Relaxed crystal structures

ZnMn2S4 (I41/amd), relaxed in HSE06:
{"group": "I4_1/amd", "origin": 2, "cell": {"a": 7.389, "c": 9.545}, "sites": [["Zn", "4a", 0, 0.75, 0.125], ["Mn", "8d", 0, 0, 0.5], ["S", "16h", 0, 0.0193, 0.256]]}
